Relaxed point defects in Ca3PdSb2 (Pnma)

Each is one defect in a periodic cell, named by the atoms that it adds and removes. Nearby atoms may have rearranged, and its site needn't be the most stable one. Unless it was free, the lattice is the bulk crystal's, which may come from another functional.

Pd in place of one Sb atom (Ca36Pd13Sb23, charge -3, atomic moments summing to 0.5 μB), relaxed in r2SCAN+rVV10:
72
Lattice="0 0 11.7836 12.2487 0 0 0 13.68 0" pbc="T T T"
Sb 2.374 3.429 0.035
Sb 2.374 12.541 0.027
Sb 9.908 1.144 0.086
Ca 4.668 5.674 0.606
Ca 4.659 10.283 0.598
Ca 4.647 1.138 0.661
Ca 0.671 1.144 1.529
Ca 0.624 5.688 1.465
Ca 0.626 10.27 1.459
Pd 7.635 1.142 1.6
Pd 7.655 5.706 1.557
Pd 7.648 10.25 1.561
Sb 6.235 3.433 2.299
Sb 6.23 7.982 2.255
Sb 6.236 12.527 2.293
Ca 9.443 3.452 2.424
Ca 9.455 7.968 2.373
Ca 9.443 12.524 2.416
Ca 3.328 7.982 3.502
Ca 3.336 3.307 3.567
Sb 0.098 7.974 3.642
Ca 3.337 12.649 3.568
Sb 0.066 3.469 3.668
Sb 0.069 12.49 3.654
Pd 1.536 5.717 4.33
Pd 1.53 10.236 4.324
Pd 1.453 1.136 4.36
Ca 6.766 10.271 4.45
Ca 6.658 1.14 4.492
Ca 6.774 5.691 4.457
Ca 10.79 1.134 5.294
Ca 10.769 5.704 5.295
Ca 10.779 10.254 5.285
Pd 3.819 1.137 5.738
Sb 3.793 5.685 5.814
Sb 3.785 10.275 5.815
Sb 8.477 3.41 5.934
Sb 8.464 7.974 5.939
Sb 8.484 12.542 5.917
Ca 1.548 3.334 6.537
Ca 1.48 7.978 6.505
Ca 1.542 12.628 6.538
Ca 5.359 3.262 7.315
Ca 5.466 7.976 7.334
Ca 5.354 12.692 7.315
Pd 10.734 3.411 7.47
Pd 10.72 7.988 7.471
Pd 10.726 12.551 7.475
Sb 12.162 5.699 8.143
Sb 12.157 10.268 8.142
Sb 12.134 1.14 8.185
Ca 8.905 1.137 8.258
Ca 8.922 5.675 8.282
Ca 8.912 10.287 8.26
Ca 2.812 1.144 9.406
Ca 2.807 5.619 9.379
Ca 2.802 10.346 9.372
Sb 6.011 5.682 9.5
Sb 6.009 10.277 9.492
Sb 6.057 1.139 9.6
Pd 4.608 3.41 10.232
Pd 4.585 7.981 10.187
Pd 4.609 12.555 10.231
Ca 11.624 7.98 10.322
Ca 11.634 3.412 10.356
Ca 11.627 12.545 10.363
Ca 7.572 3.416 11.21
Ca 7.567 7.983 11.153
Ca 7.577 12.544 11.207
Sb 9.869 5.705 11.742
Sb 2.359 7.98 11.752
Sb 9.879 10.252 11.779

Pd in place of one Sb atom (Ca36Pd13Sb23, charge -2, atomic moments summing to 0.9 μB), relaxed in r2SCAN+rVV10:
72
Lattice="0 0 11.7836 12.2487 0 0 0 13.68 0" pbc="T T T"
Sb 2.379 3.427 0.031
Sb 9.885 5.7 0.007
Sb 9.885 10.253 0.014
Sb 2.378 12.544 0.023
Sb 9.904 1.138 0.072
Ca 4.66 5.675 0.606
Ca 4.657 10.283 0.599
Ca 4.647 1.138 0.655
Ca 0.682 1.144 1.516
Ca 0.652 5.688 1.459
Ca 0.646 10.273 1.454
Pd 7.635 1.139 1.593
Pd 7.65 5.703 1.562
Pd 7.644 10.256 1.563
Sb 6.24 3.431 2.291
Sb 6.228 7.982 2.255
Sb 6.239 12.527 2.289
Ca 9.446 3.424 2.411
Ca 9.449 7.978 2.372
Ca 9.447 12.535 2.406
Ca 3.324 7.983 3.501
Ca 3.338 3.31 3.562
Sb 0.094 7.976 3.637
Ca 3.34 12.644 3.564
Sb 0.087 3.445 3.672
Sb 0.088 12.511 3.664
Pd 1.525 5.712 4.328
Pd 1.522 10.244 4.324
Pd 1.465 1.136 4.378
Ca 6.763 10.267 4.448
Ca 6.667 1.14 4.485
Ca 6.761 5.697 4.451
Ca 10.782 1.137 5.299
Ca 10.783 5.698 5.3
Ca 10.784 10.26 5.293
Pd 3.809 1.138 5.769
Sb 3.783 5.689 5.814
Sb 3.776 10.273 5.819
Sb 8.475 3.417 5.914
Sb 8.478 7.976 5.917
Sb 8.473 12.537 5.912
Ca 1.473 7.979 6.506
Ca 1.538 3.346 6.554
Ca 1.534 12.62 6.555
Ca 5.363 3.294 7.316
Ca 5.472 7.976 7.336
Ca 5.364 12.663 7.318
Pd 10.724 3.416 7.474
Pd 10.721 7.984 7.473
Pd 10.72 12.548 7.477
Ca 8.894 1.141 8.242
Sb 12.117 1.141 8.187
Sb 12.153 5.699 8.151
Ca 8.908 10.277 8.25
Sb 12.147 10.264 8.151
Ca 8.913 5.682 8.26
Ca 2.794 1.148 9.412
Ca 2.805 5.625 9.387
Ca 2.799 10.335 9.384
Sb 6.016 5.683 9.502
Sb 6.014 10.273 9.497
Sb 6.036 1.139 9.564
Pd 4.606 3.41 10.225
Pd 4.596 7.978 10.195
Pd 4.605 12.553 10.22
Ca 11.631 7.979 10.336
Ca 11.637 3.414 10.359
Ca 11.633 12.542 10.362
Ca 7.571 3.415 11.2
Ca 7.571 7.984 11.161
Ca 7.573 12.546 11.2
Sb 2.367 7.983 11.752

Sb in place of one Ca atom (Ca35Pd12Sb25, charge -1), relaxed in r2SCAN+rVV10:
72
Lattice="0 0 11.7836 12.2487 0 0 0 13.68 0" pbc="T T T"
Sb 9.88 1.134 0.013
Sb 9.868 5.693 0.007
Sb 9.868 10.26 0.011
Sb 2.383 3.467 0.156
Sb 2.379 12.497 0.166
Ca 4.582 1.138 0.502
Ca 4.651 5.661 0.616
Ca 4.647 10.294 0.618
Ca 0.626 1.142 1.497
Pd 7.623 1.135 1.528
Ca 0.619 5.707 1.482
Ca 0.617 10.255 1.484
Pd 7.633 5.702 1.564
Pd 7.633 10.258 1.567
Sb 6.242 3.411 2.287
Sb 6.213 7.982 2.264
Sb 6.238 12.549 2.284
Ca 9.46 3.409 2.373
Ca 9.438 7.977 2.362
Ca 9.459 12.543 2.38
Ca 3.303 3.467 3.458
Ca 3.312 7.978 3.523
Ca 3.302 12.488 3.457
Sb 0.094 3.419 3.708
Sb 0.072 7.976 3.658
Sb 0.093 12.535 3.714
Pd 1.528 1.134 4.368
Ca 6.868 1.138 4.407
Pd 1.499 5.714 4.357
Ca 6.773 5.703 4.441
Pd 1.497 10.239 4.353
Ca 6.77 10.26 4.446
Ca 10.814 1.14 5.326
Ca 10.78 5.7 5.321
Ca 10.779 10.253 5.32
Sb 3.909 1.138 5.615
Sb 8.514 3.425 5.928
Sb 3.768 5.708 5.853
Sb 3.767 10.252 5.852
Sb 8.514 12.528 5.928
Sb 8.453 7.975 5.979
Ca 1.479 7.983 6.535
Ca 1.58 3.387 6.596
Ca 1.58 12.573 6.6
Ca 5.505 3.41 7.273
Ca 5.501 12.544 7.275
Ca 5.45 7.975 7.367
Pd 10.779 3.417 7.482
Pd 10.708 7.981 7.501
Pd 10.781 12.545 7.478
Sb 12.171 1.142 8.189
Sb 12.148 5.707 8.179
Sb 12.146 10.257 8.183
Ca 8.983 1.138 8.271
Ca 8.905 5.666 8.302
Ca 8.905 10.293 8.3
Sb 3.165 1.141 8.674
Sb 6.167 1.138 9.513
Sb 5.938 5.618 9.533
Ca 2.753 5.658 9.46
Ca 2.749 10.305 9.466
Sb 5.934 10.341 9.53
Pd 4.324 3.224 9.982
Pd 4.315 12.734 9.985
Pd 4.605 7.979 10.207
Ca 11.675 3.393 10.38
Ca 11.606 7.977 10.364
Ca 11.676 12.562 10.383
Ca 7.532 3.44 11.196
Ca 7.541 7.982 11.165
Ca 7.533 12.518 11.198
Sb 2.355 7.981 11.769

Sb in place of one Ca atom (Ca35Pd12Sb25, charge -3), relaxed in r2SCAN+rVV10:
72
Lattice="0 0 11.7836 12.2487 0 0 0 13.68 0" pbc="T T T"
Sb 9.836 1.124 0.005
Sb 2.378 7.983 0.023
Ca 4.68 5.672 0.637
Ca 4.648 10.34 0.653
Sb 4.949 0.663 0.839
Ca 0.701 1.112 1.414
Ca 0.624 5.695 1.416
Ca 0.61 10.25 1.458
Pd 7.698 5.734 1.605
Pd 7.648 10.281 1.57
Pd 7.583 1.152 1.66
Ca 9.484 3.405 2.326
Sb 6.235 8.003 2.268
Ca 9.456 7.966 2.342
Sb 6.332 3.527 2.397
Ca 9.489 12.589 2.353
Sb 6.341 12.467 2.52
Ca 3.353 3.202 3.305
Ca 3.313 12.672 3.392
Ca 3.324 7.991 3.491
Sb 0.097 3.43 3.604
Sb 0.08 7.957 3.636
Sb 0.078 12.515 3.654
Pd 1.438 1.133 4.33
Pd 1.55 5.671 4.272
Pd 1.511 10.25 4.314
Ca 6.807 5.769 4.504
Ca 6.776 10.184 4.518
Ca 6.805 1.191 4.555
Ca 10.717 1.146 5.258
Ca 10.751 5.687 5.277
Ca 10.77 10.254 5.298
Sb 3.738 1.156 5.827
Sb 3.771 5.719 5.824
Sb 3.77 10.249 5.818
Sb 8.486 3.467 5.991
Sb 8.469 7.991 6.022
Sb 8.481 12.502 5.965
Ca 1.515 3.422 6.465
Ca 1.477 7.978 6.482
Ca 1.534 12.546 6.528
Ca 5.443 3.466 7.298
Ca 5.402 12.51 7.326
Ca 5.457 7.992 7.393
Pd 10.757 3.415 7.473
Pd 10.735 7.973 7.487
Pd 10.752 12.536 7.468
Sb 12.17 1.147 8.128
Sb 12.175 5.707 8.13
Sb 12.166 10.235 8.13
Ca 8.916 1.125 8.263
Ca 8.934 5.679 8.333
Ca 8.922 10.293 8.337
Sb 5.994 1.156 9.242
Ca 2.801 5.701 9.423
Ca 2.797 10.307 9.404
Ca 2.781 1.116 9.527
Sb 6.008 5.694 9.545
Sb 5.995 10.303 9.585
Pd 4.59 3.375 10.201
Pd 4.594 7.99 10.241
Ca 11.603 3.401 10.321
Ca 11.632 7.986 10.339
Ca 11.581 12.521 10.318
Pd 4.556 12.667 10.337
Ca 7.421 3.263 11.226
Ca 7.573 7.984 11.175
Ca 7.437 12.68 11.224
Sb 2.313 3.483 11.696
Sb 9.86 5.687 11.73
Sb 2.199 12.4 11.705
Sb 9.861 10.264 11.782

Sb in place of one Pd atom (Ca36Pd11Sb25, charge -1), loosely relaxed in r2SCAN+rVV10:
72
Lattice="0 0 11.7836 12.2487 0 0 0 13.68 0" pbc="T T T"
Sb 2.307 3.468 0.008
Sb 2.307 12.494 0.009
Sb 9.87 1.138 0.053
Ca 4.671 5.762 0.561
Ca 4.673 10.194 0.561
Ca 4.523 1.137 0.857
Ca 0.508 5.753 1.414
Ca 0.507 10.212 1.416
Pd 7.649 5.719 1.533
Pd 7.644 10.24 1.534
Pd 7.557 1.142 1.571
Ca 0.661 1.142 1.7
Sb 6.212 3.479 2.275
Sb 6.218 7.98 2.277
Ca 9.442 7.976 2.35
Sb 6.215 12.484 2.275
Ca 9.383 3.432 2.362
Ca 9.384 12.524 2.362
Ca 3.223 3.869 3.185
Ca 3.228 12.099 3.197
Sb 12.148 3.602 3.591
Sb 0.073 7.979 3.639
Ca 3.317 7.979 3.56
Sb 12.153 12.365 3.597
Sb 2.855 1.141 4.167
Ca 6.765 5.706 4.444
Pd 1.482 5.771 4.395
Pd 1.478 10.191 4.394
Ca 6.768 10.261 4.446
Ca 6.5 1.141 4.484
Ca 10.781 1.141 5.226
Ca 10.7 5.725 5.288
Ca 10.701 10.233 5.288
Sb 8.454 3.404 5.933
Sb 3.773 5.694 5.887
Sb 3.772 10.266 5.884
Sb 8.456 12.554 5.937
Sb 8.451 7.978 5.963
Ca 1.56 3.3 6.336
Ca 1.561 12.667 6.34
Ca 1.478 7.981 6.535
Sb 4.078 1.143 6.702
Ca 5.47 7.978 7.346
Pd 10.743 3.405 7.42
Pd 10.746 12.558 7.421
Ca 5.62 3.591 7.463
Pd 10.746 7.981 7.456
Ca 5.624 12.359 7.466
Sb 12.16 1.142 8.097
Sb 12.182 5.658 8.094
Sb 12.184 10.301 8.096
Ca 8.901 1.139 8.246
Ca 8.964 5.693 8.308
Ca 8.965 10.268 8.31
Ca 2.802 5.648 9.365
Ca 2.802 10.312 9.365
Ca 2.716 1.143 9.582
Sb 5.958 1.137 9.63
Sb 6.037 5.743 9.568
Sb 6.04 10.212 9.572
Pd 4.555 7.978 10.193
Ca 11.595 3.39 10.32
Pd 4.606 3.45 10.322
Ca 11.618 7.978 10.267
Pd 4.606 12.503 10.319
Ca 11.595 12.563 10.32
Ca 7.567 3.405 11.192
Ca 7.615 7.98 11.174
Ca 7.567 12.558 11.195
Sb 9.855 5.708 11.702
Sb 2.325 7.982 11.734
Sb 9.855 10.247 11.711

Pd in place of one Sb atom (Ca72Pd25Sb47, charge +1), relaxed in r2SCAN+rVV10:
144
Lattice="-12.2487 0 11.7836 12.2487 0 11.7836 0 13.68 11.7836" pbc="T T T"
Sb 0.103 3.407 3.633
Pd 1.527 1.14 4.362
Ca -1.474 1.138 5.294
Sb 3.768 1.141 5.951
Ca 1.451 3.437 6.511
Pd -1.524 3.419 7.463
Sb -0.092 1.143 8.157
Sb -0.111 5.701 8.159
Ca -3.327 1.143 8.274
Ca -3.332 5.702 8.266
Ca 2.861 1.141 9.337
Ca 2.789 5.701 9.394
Sb -6.229 1.141 9.527
Pd 5.988 1.141 9.581
Pd 4.628 3.474 10.242
Ca -0.637 3.411 10.338
Ca -0.64 7.978 10.344
Ca -4.667 3.422 11.186
Ca 7.567 3.42 11.154
Sb 9.818 1.138 11.746
Sb 2.388 3.382 11.736
Sb -2.372 1.14 11.808
Sb -2.365 5.698 11.815
Sb 2.36 7.971 11.757
Sb -2.37 10.26 11.814
Ca 4.717 1.139 12.341
Ca -7.594 1.14 12.393
Ca -7.592 5.703 12.4
Ca 4.654 5.712 12.416
Ca -11.627 1.141 13.229
Ca 0.631 1.142 13.237
Ca 0.634 5.703 13.232
Ca 0.629 10.261 13.239
Pd 7.612 1.138 13.31
Pd -4.613 1.142 13.366
Pd -4.61 5.698 13.37
Pd 7.629 5.698 13.358
Pd -4.616 10.26 13.352
Sb 6.218 3.416 14.038
Sb -6.031 3.419 14.058
Ca -2.8 3.417 14.146
Ca 9.441 3.42 14.148
Sb -6.028 7.977 14.059
Sb 6.221 7.986 14.059
Ca -2.807 12.539 14.148
Ca -2.801 7.981 14.17
Ca -8.925 3.418 15.323
Ca 3.32 3.405 15.308
Ca 3.322 7.983 15.32
Ca 3.326 12.543 15.326
Sb 0.089 3.42 15.408
Sb 0.098 7.982 15.422
Sb 0.105 12.554 15.421
Pd 1.492 1.141 16.12
Pd -10.74 5.698 16.113
Pd 1.505 5.694 16.105
Pd 1.513 10.264 16.123
Ca -5.501 1.145 16.248
Ca 6.747 1.143 16.236
Ca 6.752 5.699 16.235
Ca -5.494 10.267 16.236
Ca -5.499 5.696 16.251
Ca 6.751 10.269 16.251
Ca -1.49 1.14 17.097
Ca -1.474 5.696 17.076
Ca 10.776 5.698 17.07
Ca -1.472 10.26 17.074
Sb 3.748 1.14 17.661
Sb 8.481 3.42 17.696
Sb -8.495 5.69 17.674
Sb 3.75 5.695 17.651
Sb -3.763 7.979 17.702
Sb 8.485 7.982 17.703
Sb -8.495 10.266 17.651
Sb 3.758 10.271 17.68
Sb -3.766 12.545 17.699
Sb -3.792 3.41 17.756
Ca 1.45 3.417 18.289
Ca -10.79 7.986 18.289
Ca 1.459 7.979 18.29
Ca 1.452 12.528 18.299
Ca 5.481 3.421 19.125
Ca -6.767 7.986 19.11
Ca 5.482 7.972 19.108
Ca -6.765 12.538 19.123
Ca -6.742 3.394 19.177
Ca 5.508 12.57 19.174
Pd -1.543 3.416 19.271
Pd -1.519 7.981 19.254
Pd 10.731 7.981 19.251
Pd -1.523 12.545 19.254
Sb -0.106 5.695 19.939
Sb -0.111 10.261 19.945
Sb -0.123 1.143 19.95
Ca -3.416 1.143 20.103
Ca -3.321 5.709 20.064
Ca -3.332 10.261 20.051
Ca 8.929 10.255 20.062
Ca 2.79 1.143 21.198
Ca 2.795 5.698 21.192
Ca -9.455 10.264 21.19
Ca 2.79 10.263 21.175
Sb -6.221 5.705 21.307
Sb 6.021 5.711 21.313
Sb -6.23 10.248 21.309
Sb 6.032 10.257 21.308
Pd 4.603 3.423 22.01
Pd -7.643 7.983 22
Pd 4.606 7.982 21.996
Pd -7.643 12.538 22
Pd 4.624 12.488 22.02
Ca -0.646 3.426 22.128
Ca -0.642 7.981 22.128
Ca -0.636 12.55 22.124
Ca 11.607 12.532 22.127
Ca 7.566 12.54 22.938
Ca -4.655 7.991 22.98
Ca 7.593 7.97 22.977
Ca -4.668 12.54 22.969
Sb 2.361 7.992 23.539
Sb 2.388 12.581 23.521
Sb 2.356 3.426 23.556
Sb -2.374 5.702 23.599
Sb -2.366 10.264 23.599
Sb -9.888 12.538 23.552
Ca 4.656 10.248 24.199
Ca -7.593 10.26 24.182
Ca 0.626 5.707 25.02
Ca 0.634 10.262 25.014
Pd -4.611 10.265 25.152
Sb -6.03 12.544 25.843
Sb 6.22 12.543 25.824
Ca -2.8 12.545 25.93
Ca -2.803 7.981 25.955
Ca 3.322 7.979 27.104
Ca 3.321 12.556 27.094
Sb 0.097 7.984 27.205
Sb 0.09 12.543 27.192
Pd 1.508 10.268 27.893
Ca -1.473 10.262 28.86
Sb -3.79 12.554 29.54
Ca 1.452 12.549 30.074
Pd -1.54 12.55 31.056
Sb -0.106 10.265 31.721

One Sb vacancy (Ca72Pd24Sb47, charge +3), relaxed in r2SCAN+rVV10:
143
Lattice="-12.2487 0 11.7836 12.2487 0 11.7836 0 13.68 11.7836" pbc="T T T"
Sb 0.104 3.444 3.624
Pd 1.433 1.138 4.248
Ca -1.484 1.14 5.271
Ca 1.397 3.48 6.47
Pd -1.507 3.411 7.447
Sb -0.018 1.142 8.095
Sb -0.114 5.707 8.155
Ca -3.313 1.143 8.267
Ca -3.341 5.703 8.252
Sb 5.872 1.138 9.354
Ca 2.783 5.69 9.423
Sb -6.228 1.142 9.506
Ca 2.67 1.141 9.661
Pd 4.588 3.419 10.219
Ca -0.634 3.438 10.328
Ca -0.635 7.983 10.334
Ca -4.671 3.431 11.145
Ca 7.552 3.417 11.151
Sb -2.354 1.149 11.754
Sb 9.833 1.137 11.776
Sb 2.365 3.444 11.813
Sb -2.379 5.709 11.808
Sb 2.36 7.979 11.753
Sb -2.382 10.265 11.813
Ca -7.599 1.141 12.368
Ca 4.677 1.135 12.396
Ca -7.592 5.711 12.359
Ca 4.65 5.708 12.4
Ca -11.632 1.146 13.195
Ca 0.621 1.146 13.238
Ca 0.624 5.711 13.226
Ca 0.614 10.24 13.188
Pd -4.596 1.145 13.297
Pd 7.622 1.131 13.339
Pd -4.62 5.695 13.34
Pd 7.619 5.699 13.344
Pd -4.619 10.252 13.336
Sb -6.032 3.404 14.044
Sb 6.223 3.413 14.043
Sb -6.031 7.975 14.042
Sb 6.219 7.986 14.042
Ca -2.786 3.418 14.126
Ca 9.439 3.437 14.135
Ca -2.806 7.981 14.165
Ca -2.813 12.545 14.155
Ca -9.001 3.446 15.115
Ca 3.256 12.524 15.116
Ca 3.313 3.42 15.274
Ca 3.307 7.974 15.251
Sb 0.09 3.421 15.418
Sb 0.091 7.972 15.408
Sb 0.107 12.51 15.399
Pd 1.509 1.14 16.105
Pd -10.751 5.723 16.077
Pd 1.507 5.698 16.103
Pd 1.499 10.237 16.075
Ca -5.344 1.14 16.157
Ca 6.752 1.141 16.237
Ca -5.478 5.694 16.211
Ca 6.762 5.711 16.23
Ca -5.484 10.251 16.236
Ca 6.774 10.273 16.201
Ca -1.452 1.139 17.079
Ca -1.476 5.702 17.072
Ca 10.751 5.731 17.072
Ca -1.496 10.234 17.071
Sb 3.751 1.139 17.63
Sb -8.497 5.591 17.589
Sb 3.75 5.728 17.625
Sb -8.497 10.231 17.626
Sb 3.753 10.369 17.583
Sb -3.759 3.424 17.694
Sb 8.497 3.417 17.688
Sb -3.769 7.968 17.701
Sb 8.478 7.996 17.701
Sb -3.749 12.545 17.692
Ca 1.399 12.487 18.25
Ca 1.457 3.427 18.288
Ca -10.796 7.971 18.278
Ca 1.454 7.995 18.278
Ca 5.49 3.422 19.108
Ca -6.762 7.954 19.108
Ca 5.488 8.003 19.104
Ca -6.758 12.532 19.109
Pd -1.521 3.423 19.241
Ca -6.649 3.554 19.162
Pd -1.521 7.984 19.247
Pd 10.725 7.986 19.247
Ca 5.6 12.404 19.158
Pd -1.505 12.554 19.24
Sb -0.11 1.143 19.94
Sb -0.104 5.703 19.929
Sb -0.112 10.257 19.937
Ca -3.343 1.143 20.037
Ca -3.337 10.261 20.043
Ca -3.315 5.713 20.072
Ca 8.932 10.254 20.065
Ca 2.795 1.142 21.18
Ca 2.786 5.703 21.182
Ca -9.457 10.259 21.178
Ca 2.781 10.274 21.206
Sb -6.232 5.719 21.331
Sb 6.009 5.704 21.281
Sb 6.017 10.241 21.327
Sb -6.236 10.256 21.283
Pd 4.6 3.421 21.984
Pd -7.658 7.986 21.98
Pd 4.587 7.975 21.976
Pd -7.648 12.54 21.979
Pd 4.586 12.539 21.995
Ca -0.645 3.425 22.111
Ca -0.644 7.978 22.118
Ca -0.635 12.527 22.116
Ca 11.606 12.532 22.111
Ca 7.576 7.965 22.946
Ca -4.665 12.536 22.928
Ca 7.554 12.543 22.933
Ca -4.666 7.999 22.952
Sb 2.358 3.431 23.538
Sb 2.355 7.985 23.537
Sb -9.889 12.535 23.536
Sb -2.392 5.696 23.574
Sb -2.377 10.261 23.583
Sb 2.366 12.52 23.599
Ca -7.588 10.253 24.145
Ca 4.646 10.248 24.177
Ca 0.607 5.722 24.971
Ca 0.618 10.258 25.011
Pd -4.631 10.269 25.118
Sb 6.226 12.529 25.827
Sb -6.024 12.57 25.82
Ca -2.811 7.981 25.932
Ca -2.784 12.535 25.896
Ca 3.301 7.983 27.035
Ca 3.31 12.53 27.058
Sb 0.087 7.986 27.192
Sb 0.091 12.542 27.204
Pd 1.503 10.256 27.892
Ca -1.475 10.258 28.854
Sb -3.757 12.541 29.481
Ca 1.457 12.541 30.072
Pd -1.519 12.542 31.033
Sb -0.103 10.259 31.714

One Sb vacancy (Ca72Pd24Sb47, charge +2, atomic moments summing to 0.4 μB), relaxed in r2SCAN+rVV10:
143
Lattice="-12.2487 0 11.7836 12.2487 0 11.7836 0 13.68 11.7836" pbc="T T T"
Sb 0.11 3.392 3.634
Pd 1.553 1.139 4.384
Ca -1.462 1.138 5.308
Sb 3.784 1.14 5.998
Ca 1.449 3.437 6.518
Pd -1.522 3.419 7.466
Sb -0.095 1.14 8.167
Sb -0.11 5.701 8.163
Ca -3.324 1.142 8.279
Ca -3.328 5.7 8.27
Ca 2.839 1.14 9.351
Ca 2.78 5.714 9.404
Sb -6.226 1.142 9.533
Ca -0.641 3.414 10.343
Pd 4.61 3.533 10.252
Ca -0.633 7.978 10.35
Ca -4.661 3.421 11.196
Ca 7.601 3.524 11.202
Sb 9.766 1.138 11.672
Sb 2.384 3.386 11.748
Sb -2.371 1.139 11.808
Sb -2.364 5.699 11.816
Sb 2.37 7.975 11.763
Sb -2.346 10.25 11.846
Ca 4.723 1.138 12.32
Ca -7.586 1.139 12.408
Ca -7.587 5.694 12.417
Ca 4.659 5.726 12.428
Ca -11.607 1.141 13.228
Ca 0.626 1.142 13.24
Ca 0.631 5.706 13.235
Ca 0.644 10.265 13.241
Pd 7.604 1.139 13.288
Pd -4.603 1.14 13.377
Pd -4.604 5.693 13.377
Pd 7.643 5.707 13.38
Pd -4.605 10.252 13.382
Sb 6.221 3.415 14.034
Sb -6.018 3.414 14.079
Ca -2.787 3.414 14.141
Sb -6.022 7.973 14.067
Sb 6.226 7.989 14.064
Ca 9.44 3.409 14.169
Ca -2.795 7.968 14.188
Ca -2.807 12.551 14.169
Ca -8.92 3.41 15.327
Ca 3.322 3.401 15.308
Ca 3.323 7.985 15.317
Ca 3.33 12.55 15.329
Sb 0.091 3.423 15.416
Sb 0.105 7.981 15.423
Sb 0.11 12.567 15.42
Pd 1.493 1.14 16.124
Pd -10.747 5.692 16.107
Pd 1.514 5.695 16.103
Pd 1.505 10.27 16.117
Ca 6.742 1.142 16.237
Ca 6.757 5.702 16.24
Ca -5.491 10.262 16.243
Ca -5.487 1.143 16.271
Ca -5.489 5.699 16.255
Ca 6.759 10.266 16.254
Ca -1.478 1.139 17.089
Ca -1.466 5.694 17.081
Ca 10.78 5.698 17.071
Ca -1.468 10.259 17.074
Sb 3.759 5.696 17.649
Sb 3.755 1.139 17.657
Sb 8.486 3.417 17.694
Sb -8.505 5.704 17.662
Sb -3.754 7.977 17.703
Sb 8.491 7.984 17.704
Sb -8.489 10.265 17.651
Sb 3.75 10.255 17.666
Sb -3.759 12.545 17.696
Sb -3.797 3.404 17.808
Ca 1.469 3.425 18.288
Ca -10.79 7.987 18.288
Ca 1.459 7.979 18.29
Ca 1.449 12.526 18.305
Ca 5.485 3.419 19.125
Ca -6.788 3.477 19.145
Ca -6.764 7.989 19.108
Ca 5.484 7.967 19.108
Ca -6.761 12.539 19.124
Ca 5.462 12.484 19.145
Pd -1.506 3.419 19.269
Pd -1.514 7.984 19.257
Pd 10.734 7.98 19.254
Pd -1.522 12.543 19.258
Sb -0.085 1.141 19.944
Sb -0.096 5.705 19.944
Sb -0.109 10.26 19.951
Ca -3.284 1.141 20.105
Ca -3.309 5.72 20.064
Ca 8.94 10.244 20.062
Ca -3.327 10.26 20.057
Ca 2.804 1.141 21.198
Ca 2.797 5.7 21.199
Ca 2.781 10.247 21.189
Ca -9.451 10.263 21.196
Sb -6.209 5.715 21.304
Sb 6.021 5.709 21.321
Sb -6.226 10.249 21.314
Sb 6.041 10.244 21.306
Pd 4.611 3.422 22.017
Pd -7.631 7.982 22.011
Pd 4.617 7.979 22.009
Pd 4.611 12.427 22.037
Pd -7.629 12.536 22.01
Ca -0.626 3.436 22.125
Ca -0.634 7.981 22.136
Ca -0.641 12.545 22.131
Ca 11.625 12.522 22.122
Ca -4.64 7.994 22.99
Ca 7.607 7.968 22.99
Ca 7.601 12.435 22.989
Ca -4.66 12.54 22.979
Sb 2.371 7.985 23.549
Sb 2.385 12.575 23.535
Sb 2.367 3.422 23.555
Sb -2.348 5.71 23.631
Sb -2.365 10.262 23.603
Sb -9.875 12.542 23.552
Ca 4.662 10.231 24.214
Ca -7.587 10.264 24.196
Ca 0.64 5.702 25.023
Ca 0.631 10.258 25.019
Pd -4.606 10.269 25.163
Sb 6.221 12.545 25.823
Sb -6.019 12.549 25.861
Ca -2.788 12.547 25.927
Ca -2.797 7.993 25.973
Ca 3.322 7.977 27.1
Ca 3.322 12.557 27.093
Sb 0.102 7.984 27.206
Sb 0.091 12.539 27.199
Pd 1.514 10.266 27.893
Ca -1.467 10.264 28.864
Sb -3.799 12.559 29.589
Ca 1.468 12.542 30.073
Pd -1.51 12.546 31.052
Sb -0.096 10.258 31.725
